Relaxed surfaces of PtCuZn2 (I4/mmm)

Miller indices refer to the conventional cell with roughly a = 3.8 Å, c = 7.3 Å. A slab's termination, or an adsorbate's site, needn't be the most stable one. Unless it was free, the lattice is the bulk crystal's, which may come from another functional.

A (112) slab (4 Cu, 4 Pt and 8 Zn atoms), relaxed in r2SCAN+rVV10:
16
Lattice="4.5473 0 0 0 5.3687 0 0 0 20.7202" pbc="T T F"
Zn 2.399 1.325 6.993
Zn 2.399 4.044 6.993
Pt 0.135 0 7.232
Cu 0.159 2.684 7.18
Pt 2.994 2.684 9.246
Cu 2.95 0 9.259
Zn 0.732 1.353 9.32
Zn 0.732 4.016 9.32
Zn 3.609 1.332 11.401
Zn 3.609 4.037 11.401
Pt 1.346 0 11.474
Cu 1.391 2.684 11.462
Cu 4.181 0 13.54
Pt 4.206 2.684 13.488
Zn 1.942 1.36 13.727
Zn 1.942 4.009 13.727

A (112) slab with H added as an adsorbate (8 Cu, 1 H, 8 Pt and 16 Zn atoms), relaxed in r2SCAN+rVV10 with the first 16 atoms held:
33
Lattice="4.5473 5.3687 0 -4.5473 5.3687 0 0 0 20.7202" pbc="T T F"
Zn -2.149 4.044 5.743
Zn 2.399 4.044 5.743
Zn -2.149 6.693 5.743
Zn 2.399 6.693 5.743
Cu 0.159 2.684 5.93
Cu 0.159 8.053 5.93
Pt -4.413 5.369 5.982
Pt 0.135 5.369 5.982
Pt -1.553 2.684 7.996
Cu -1.597 5.369 8.009
Cu 2.95 5.369 8.009
Pt -1.553 8.053 7.996
Zn 0.732 1.353 8.07
Zn 0.732 4.016 8.07
Zn 0.732 6.721 8.07
Zn 0.732 9.385 8.07
Zn -0.947 6.699 10.146
Zn -0.947 9.407 10.146
Zn -0.935 1.355 10.173
Cu 1.35 2.684 10.192
Zn -0.935 4.014 10.173
Pt -3.202 5.37 10.232
Pt 1.345 5.367 10.232
Cu 1.392 8.053 10.194
Pt -0.31 8.053 12.232
Pt -0.261 2.684 12.345
Cu -0.329 5.385 12.301
Cu 4.218 5.352 12.301
Zn -2.578 4.005 12.458
Zn 1.993 4.015 12.478
Zn -2.554 6.722 12.478
Zn 1.969 6.733 12.458
H -0.212 2.684 13.935

A (112) slab with H added as an adsorbate (8 Cu, 1 H, 8 Pt and 16 Zn atoms), relaxed in r2SCAN+rVV10 with the first 16 atoms held:
33
Lattice="4.5473 5.3687 0 -4.5473 5.3687 0 0 0 20.7202" pbc="T T F"
Zn -2.149 4.044 5.743
Zn 2.399 4.044 5.743
Zn -2.149 6.693 5.743
Zn 2.399 6.693 5.743
Cu 0.159 2.684 5.93
Cu 0.159 8.053 5.93
Pt -4.413 5.369 5.982
Pt 0.135 5.369 5.982
Pt -1.553 2.684 7.996
Cu -1.597 5.369 8.009
Cu 2.95 5.369 8.009
Pt -1.553 8.053 7.996
Zn 0.732 1.353 8.07
Zn 0.732 4.016 8.07
Zn 0.732 6.721 8.07
Zn 0.732 9.385 8.07
Zn -0.933 1.332 10.147
Zn -0.943 6.695 10.143
Cu 1.366 2.686 10.204
Zn -0.939 4.024 10.168
Pt -3.206 5.374 10.212
Pt 1.358 5.374 10.22
Cu 1.393 8.054 10.206
Zn -0.939 9.409 10.152
Pt -0.344 8.054 12.241
Pt -0.338 2.642 12.302
Cu -0.349 5.335 12.285
Cu 4.207 5.331 12.325
Zn -2.559 6.707 12.447
Zn -2.596 4.01 12.464
Zn 1.931 3.98 12.46
Zn 1.866 6.717 12.451
H -0.711 1.363 13.363

A (112) slab with H added as an adsorbate (8 Cu, 1 H, 8 Pt and 16 Zn atoms), relaxed in r2SCAN+rVV10 with the first 16 atoms held:
33
Lattice="4.5473 5.3687 0 -4.5473 5.3687 0 0 0 20.7202" pbc="T T F"
Zn -2.149 4.044 5.743
Zn 2.399 4.044 5.743
Zn -2.149 6.693 5.743
Zn 2.399 6.693 5.743
Cu 0.159 2.684 5.93
Cu 0.159 8.053 5.93
Pt -4.413 5.369 5.982
Pt 0.135 5.369 5.982
Pt -1.553 2.684 7.996
Cu -1.597 5.369 8.009
Cu 2.95 5.369 8.009
Pt -1.553 8.053 7.996
Zn 0.732 1.353 8.07
Zn 0.732 4.016 8.07
Zn 0.732 6.721 8.07
Zn 0.732 9.385 8.07
Zn -0.948 1.318 10.133
Zn -0.948 9.419 10.133
Cu 1.403 2.682 10.198
Zn -0.949 4.034 10.161
Pt -3.206 5.369 10.208
Zn -0.949 6.703 10.161
Cu 1.403 8.056 10.198
Pt 1.315 5.369 10.25
Pt -0.271 2.627 12.212
Pt -0.271 8.111 12.212
Cu -0.289 5.369 12.335
Cu 4.218 5.369 12.288
Zn -2.537 3.986 12.467
Zn 1.987 4.005 12.476
Zn 1.987 6.732 12.476
Zn -2.537 6.752 12.467
H -1.612 5.369 13.332
